Relaxed structures from a DFT study of BN adsorbed on Si-terminated NbSi2(10-12)

They can include metastable forms and reference structures, such as a clean host or a free molecule. Learned potentials proposed many of the starting structures, and made any amorphous part.

A slab (BNNb27Si60), relaxed in rev-vdW-DF2 with the first 45 atoms held:
89
Lattice="14.3393 0 0 -4.658 10.7008 0 0 0 22.5" pbc="T T F"
Si 10.837 1.617 6
Si 6.56 2.243 6.037
Si -0.275 5.184 6
Si 9.787 5.81 6.037
Si 2.952 8.751 6
Si -1.325 9.377 6.037
Si 13.782 0.504 6.487
Si 2.67 4.071 6.487
Si 5.897 7.638 6.487
Nb 8.364 0.541 6.881
Si 4.105 1.081 6.863
Nb 11.592 4.108 6.881
Si 7.332 4.648 6.863
Nb 0.479 7.674 6.881
Si 10.559 8.215 6.863
Nb 0.284 2.986 7.313
Nb 3.511 6.553 7.313
Nb 6.738 10.12 7.313
Nb 1.702 0.082 7.744
Nb 4.929 3.648 7.744
Nb 8.156 7.215 7.744
Si 9.119 3.031 7.763
Si -1.993 6.598 7.763
Si 1.234 10.165 7.763
Si 12.238 1.901 8.138
Si 1.126 5.468 8.138
Si 4.353 9.035 8.138
Si 6.803 2.023 8.588
Si 2.526 2.649 8.626
Si 10.03 5.59 8.588
Si 5.753 6.216 8.626
Si -1.082 9.157 8.588
Si 8.981 9.783 8.626
Si 9.748 0.911 9.076
Si -1.364 4.478 9.076
Si 1.863 8.045 9.076
Nb 4.331 0.947 9.47
Si 0.071 1.487 9.451
Nb 7.558 4.514 9.47
Si 3.298 5.054 9.451
Nb 10.785 8.081 9.47
Si 6.525 8.621 9.451
Nb 10.589 3.393 9.901
Nb -0.523 6.96 9.901
Nb 2.704 10.526 9.901
Nb 12.001 0.491 10.318
Si 5.103 3.429 10.317
Nb 0.895 4.052 10.326
Si 8.313 6.992 10.315
Nb 4.122 7.625 10.309
Si -2.814 10.566 10.338
Si 8.213 2.306 10.712
Si 11.438 5.867 10.707
Si 0.356 9.417 10.703
Si 2.778 2.454 11.141
Si 12.828 3.095 11.226
Si 5.974 5.995 11.232
Si 1.716 6.625 11.174
Si 9.206 9.568 11.224
Si 4.958 10.206 11.178
Si 5.688 1.307 11.732
Si 8.928 4.888 11.714
Si -2.179 8.479 11.712
Nb 0.32 1.403 12.048
Nb 3.564 4.983 12.015
Nb 6.756 8.512 12.049
Si 10.449 1.891 12.183
Si -0.707 5.471 12.223
Si 2.581 9.056 12.199
Nb 6.584 3.764 12.418
Nb 9.806 7.333 12.392
Nb 3.298 0.253 12.466
Nb 7.947 0.884 12.866
Nb 11.18 4.45 12.869
Si 4.384 7.424 12.939
Nb 0.082 8.029 12.876
Si 12.349 0.14 12.978
Si 1.265 4.165 12.972
Si 4.205 2.709 13.19
Si 7.414 6.2 13.205
Si -3.757 9.724 13.272
B 2.129 1.785 13.618
Si 12.565 2.421 13.613
Si 8.909 3.274 13.597
Si 2.034 6.533 13.608
Si -2.201 6.882 13.619
Si 4.948 9.792 13.584
Si 1.023 10.407 13.617
N 1.077 2.65 13.826

A slab (BNNb27Si60), relaxed in rev-vdW-DF2 with the first 45 atoms held:
89
Lattice="14.3393 0 0 -4.658 10.7008 0 0 0 22.5" pbc="T T F"
Si 10.837 1.617 6
Si 6.56 2.243 6.037
Si -0.275 5.184 6
Si 9.787 5.81 6.037
Si 2.952 8.751 6
Si -1.325 9.377 6.037
Si 13.782 0.504 6.487
Si 2.67 4.071 6.487
Si 5.897 7.638 6.487
Nb 8.364 0.541 6.881
Si 4.105 1.081 6.863
Nb 11.592 4.108 6.881
Si 7.332 4.648 6.863
Nb 0.479 7.674 6.881
Si 10.559 8.215 6.863
Nb 0.284 2.986 7.313
Nb 3.511 6.553 7.313
Nb 6.738 10.12 7.313
Nb 1.702 0.082 7.744
Nb 4.929 3.648 7.744
Nb 8.156 7.215 7.744
Si 9.119 3.031 7.763
Si -1.993 6.598 7.763
Si 1.234 10.165 7.763
Si 12.238 1.901 8.138
Si 1.126 5.468 8.138
Si 4.353 9.035 8.138
Si 6.803 2.023 8.588
Si 2.526 2.649 8.626
Si 10.03 5.59 8.588
Si 5.753 6.216 8.626
Si -1.082 9.157 8.588
Si 8.981 9.783 8.626
Si 9.748 0.911 9.076
Si -1.364 4.478 9.076
Si 1.863 8.045 9.076
Nb 4.331 0.947 9.47
Si 0.071 1.487 9.451
Nb 7.558 4.514 9.47
Si 3.298 5.054 9.451
Nb 10.785 8.081 9.47
Si 6.525 8.621 9.451
Nb 10.589 3.393 9.901
Nb -0.523 6.96 9.901
Nb 2.704 10.526 9.901
Si 5.084 3.424 10.335
Nb 0.893 4.053 10.312
Si 8.317 6.987 10.306
Nb 4.115 7.627 10.297
Si -2.775 10.571 10.325
Nb 12.009 0.481 10.356
Si 8.219 2.305 10.716
Si 11.467 5.857 10.699
Si 0.331 9.439 10.715
Si 12.828 3.06 11.207
Si 5.954 6.01 11.237
Si 1.722 6.63 11.174
Si 9.265 9.607 11.151
Si 4.95 10.191 11.164
Si 2.744 2.437 11.251
Si 5.698 1.338 11.715
Si 8.938 4.89 11.712
Si -2.198 8.47 11.742
Nb 0.323 1.393 12.018
Nb 3.542 4.955 12.045
Nb 6.782 8.507 12.037
Si 10.441 1.894 12.171
Si -0.646 5.459 12.211
Si 2.575 9.034 12.21
Nb 3.353 0.21 12.434
Nb 9.788 7.348 12.374
Nb 6.572 3.78 12.457
Nb 7.967 0.881 12.862
Nb 11.194 4.425 12.854
Si 4.374 7.387 12.92
Nb 0.067 8.019 12.862
Si 1.174 3.777 12.953
Si 12.379 0.136 13.063
Si 4.162 2.628 13.239
Si 7.372 6.135 13.324
Si -3.844 9.817 13.289
Si 12.736 2.488 13.607
Si 8.931 3.263 13.607
Si 1.687 6.165 13.566
Si -2.2 6.817 13.585
Si 4.989 9.801 13.571
Si 1.036 10.423 13.6
B 8.601 8.959 13.7
N 8.031 7.678 13.802

A slab (BNNb27Si60), relaxed in rev-vdW-DF2 with the first 45 atoms held:
89
Lattice="14.3393 0 0 -4.658 10.7008 0 0 0 22.5" pbc="T T F"
Si 10.837 1.617 6
Si 6.56 2.243 6.037
Si -0.275 5.184 6
Si 9.787 5.81 6.037
Si 2.952 8.751 6
Si -1.325 9.377 6.037
Si 13.782 0.504 6.487
Si 2.67 4.071 6.487
Si 5.897 7.638 6.487
Nb 8.364 0.541 6.881
Si 4.105 1.081 6.863
Nb 11.592 4.108 6.881
Si 7.332 4.648 6.863
Nb 0.479 7.674 6.881
Si 10.559 8.215 6.863
Nb 0.284 2.986 7.313
Nb 3.511 6.553 7.313
Nb 6.738 10.12 7.313
Nb 1.702 0.082 7.744
Nb 4.929 3.648 7.744
Nb 8.156 7.215 7.744
Si 9.119 3.031 7.763
Si -1.993 6.598 7.763
Si 1.234 10.165 7.763
Si 12.238 1.901 8.138
Si 1.126 5.468 8.138
Si 4.353 9.035 8.138
Si 6.803 2.023 8.588
Si 2.526 2.649 8.626
Si 10.03 5.59 8.588
Si 5.753 6.216 8.626
Si -1.082 9.157 8.588
Si 8.981 9.783 8.626
Si 9.748 0.911 9.076
Si -1.364 4.478 9.076
Si 1.863 8.045 9.076
Nb 4.331 0.947 9.47
Si 0.071 1.487 9.451
Nb 7.558 4.514 9.47
Si 3.298 5.054 9.451
Nb 10.785 8.081 9.47
Si 6.525 8.621 9.451
Nb 10.589 3.393 9.901
Nb -0.523 6.96 9.901
Nb 2.704 10.526 9.901
Nb 11.996 0.487 10.308
Si 5.115 3.432 10.322
Nb 0.893 4.057 10.319
Si 8.309 6.991 10.322
Nb 4.121 7.626 10.309
Si -2.806 10.558 10.33
Si 8.219 2.3 10.711
Si 11.447 5.876 10.711
Si 0.341 9.436 10.704
Si 2.803 2.455 11.161
Si 12.834 3.073 11.182
Si 1.709 6.631 11.181
Si 9.187 9.562 11.22
Si 4.949 10.196 11.182
Si 5.958 5.989 11.254
Si 8.929 4.9 11.711
Si -2.196 8.475 11.728
Si 5.676 1.321 11.765
Nb 3.524 4.963 12.024
Nb 6.761 8.512 12.038
Nb 0.349 1.388 12.106
Si 10.463 1.9 12.199
Si -0.667 5.458 12.222
Si 2.586 9.026 12.187
Nb 3.328 0.222 12.446
Nb 6.593 3.759 12.434
Nb 9.795 7.338 12.414
Nb 7.961 0.883 12.867
Si 1.18 3.869 12.931
Nb 11.19 4.452 12.86
Si 4.38 7.371 12.946
Nb 0.074 8.018 12.857
Si 12.294 0.194 12.954
Si 7.406 6.198 13.224
Si 4.21 2.775 13.261
Si -3.808 9.748 13.259
Si 12.727 2.549 13.589
Si 8.924 3.283 13.592
Si 1.761 6.242 13.6
Si -2.185 6.849 13.608
Si 4.917 9.73 13.581
Si 1.075 10.352 13.595
B 1.934 1.733 13.677
N 3.197 1.68 14.205

A slab (BNNb27Si60), relaxed in rev-vdW-DF2 with the first 45 atoms held:
89
Lattice="14.3393 0 0 -4.658 10.7008 0 0 0 22.5" pbc="T T F"
Si 10.837 1.617 6
Si 6.56 2.243 6.037
Si -0.275 5.184 6
Si 9.787 5.81 6.037
Si 2.952 8.751 6
Si -1.325 9.377 6.037
Si 13.782 0.504 6.487
Si 2.67 4.071 6.487
Si 5.897 7.638 6.487
Nb 8.364 0.541 6.881
Si 4.105 1.081 6.863
Nb 11.592 4.108 6.881
Si 7.332 4.648 6.863
Nb 0.479 7.674 6.881
Si 10.559 8.215 6.863
Nb 0.284 2.986 7.313
Nb 3.511 6.553 7.313
Nb 6.738 10.12 7.313
Nb 1.702 0.082 7.744
Nb 4.929 3.648 7.744
Nb 8.156 7.215 7.744
Si 9.119 3.031 7.763
Si -1.993 6.598 7.763
Si 1.234 10.165 7.763
Si 12.238 1.901 8.138
Si 1.126 5.468 8.138
Si 4.353 9.035 8.138
Si 6.803 2.023 8.588
Si 2.526 2.649 8.626
Si 10.03 5.59 8.588
Si 5.753 6.216 8.626
Si -1.082 9.157 8.588
Si 8.981 9.783 8.626
Si 9.748 0.911 9.076
Si -1.364 4.478 9.076
Si 1.863 8.045 9.076
Nb 4.331 0.947 9.47
Si 0.071 1.487 9.451
Nb 7.558 4.514 9.47
Si 3.298 5.054 9.451
Nb 10.785 8.081 9.47
Si 6.525 8.621 9.451
Nb 10.589 3.393 9.901
Nb -0.523 6.96 9.901
Nb 2.704 10.526 9.901
Nb 12.001 0.495 10.308
Si 5.083 3.424 10.322
Nb 0.893 4.059 10.304
Si 8.311 6.99 10.336
Nb 4.117 7.635 10.31
Si -2.801 10.555 10.323
Si 8.225 2.288 10.72
Si 11.441 5.875 10.719
Si 0.33 9.441 10.714
Si 12.839 3.038 11.151
Si 5.954 6.006 11.231
Si 1.722 6.631 11.17
Si 4.95 10.205 11.198
Si 2.724 2.429 11.253
Si 9.167 9.568 11.257
Si 8.933 4.849 11.622
Si 5.713 1.332 11.714
Si -2.186 8.446 11.711
Nb 0.312 1.379 12.04
Nb 3.537 4.949 12.035
Nb 6.763 8.505 12.035
Si 10.437 1.924 12.24
Si -0.666 5.467 12.205
Si 2.569 9.037 12.22
Nb 3.353 0.199 12.408
Nb 6.564 3.8 12.417
Nb 9.78 7.306 12.502
Si 12.265 0.222 12.943
Nb 7.967 0.871 12.875
Si 1.144 3.83 12.933
Nb 11.182 4.464 12.88
Nb 0.083 8.015 12.864
Si 4.37 7.352 12.952
Si 4.202 2.636 13.2
Si -3.672 9.783 13.197
Si 7.436 6.225 13.262
Si 12.899 2.661 13.561
Si 1.742 6.207 13.573
Si -2.169 6.907 13.648
Si 4.894 9.696 13.592
Si 1.025 10.437 13.612
Si 8.783 3.287 13.676
B 9.553 5.747 14.131
N 9.745 4.461 14.575

A slab (BNNb27Si60), relaxed in rev-vdW-DF2 with the first 45 atoms held:
89
Lattice="14.3393 0 0 -4.658 10.7008 0 0 0 22.5" pbc="T T F"
Si 10.837 1.617 6
Si 6.56 2.243 6.037
Si -0.275 5.184 6
Si 9.787 5.81 6.037
Si 2.952 8.751 6
Si -1.325 9.377 6.037
Si 13.782 0.504 6.487
Si 2.67 4.071 6.487
Si 5.897 7.638 6.487
Nb 8.364 0.541 6.881
Si 4.105 1.081 6.863
Nb 11.592 4.108 6.881
Si 7.332 4.648 6.863
Nb 0.479 7.674 6.881
Si 10.559 8.215 6.863
Nb 0.284 2.986 7.313
Nb 3.511 6.553 7.313
Nb 6.738 10.12 7.313
Nb 1.702 0.082 7.744
Nb 4.929 3.648 7.744
Nb 8.156 7.215 7.744
Si 9.119 3.031 7.763
Si -1.993 6.598 7.763
Si 1.234 10.165 7.763
Si 12.238 1.901 8.138
Si 1.126 5.468 8.138
Si 4.353 9.035 8.138
Si 6.803 2.023 8.588
Si 2.526 2.649 8.626
Si 10.03 5.59 8.588
Si 5.753 6.216 8.626
Si -1.082 9.157 8.588
Si 8.981 9.783 8.626
Si 9.748 0.911 9.076
Si -1.364 4.478 9.076
Si 1.863 8.045 9.076
Nb 4.331 0.947 9.47
Si 0.071 1.487 9.451
Nb 7.558 4.514 9.47
Si 3.298 5.054 9.451
Nb 10.785 8.081 9.47
Si 6.525 8.621 9.451
Nb 10.589 3.393 9.901
Nb -0.523 6.96 9.901
Nb 2.704 10.526 9.901
Nb 12.007 0.486 10.312
Si 5.077 3.427 10.319
Nb 0.895 4.058 10.311
Si 8.304 6.997 10.332
Nb 4.111 7.631 10.302
Si -2.802 10.562 10.324
Si 8.222 2.29 10.718
Si 11.457 5.872 10.704
Si 0.335 9.435 10.719
Si 12.841 3.04 11.178
Si 1.718 6.633 11.18
Si 9.195 9.568 11.231
Si 4.957 10.178 11.179
Si 2.73 2.432 11.254
Si 5.961 6.013 11.252
Si 8.948 4.864 11.602
Si 5.715 1.336 11.714
Si -2.168 8.463 11.686
Nb 0.312 1.377 12.035
Nb 3.543 4.953 12.031
Nb 6.787 8.49 12.05
Si 10.462 1.902 12.238
Si -0.679 5.47 12.175
Si 2.569 9.048 12.216
Nb 3.361 0.202 12.411
Nb 6.572 3.797 12.404
Nb 9.817 7.334 12.44
Nb 11.199 4.436 12.838
Nb 7.979 0.883 12.882
Si 1.131 3.81 12.948
Si 4.341 7.37 12.939
Nb 0.082 8.022 12.895
Si 12.271 0.206 12.954
Si 4.194 2.645 13.208
Si -3.687 9.8 13.203
Si 7.566 6.162 13.346
Si 12.789 2.566 13.588
Si 8.851 3.424 13.621
Si 1.722 6.17 13.58
Si 4.951 9.735 13.582
Si 1.041 10.455 13.616
Si -2.129 6.982 13.76
B 9.489 5.566 14.05
N 10.741 6.182 14.216
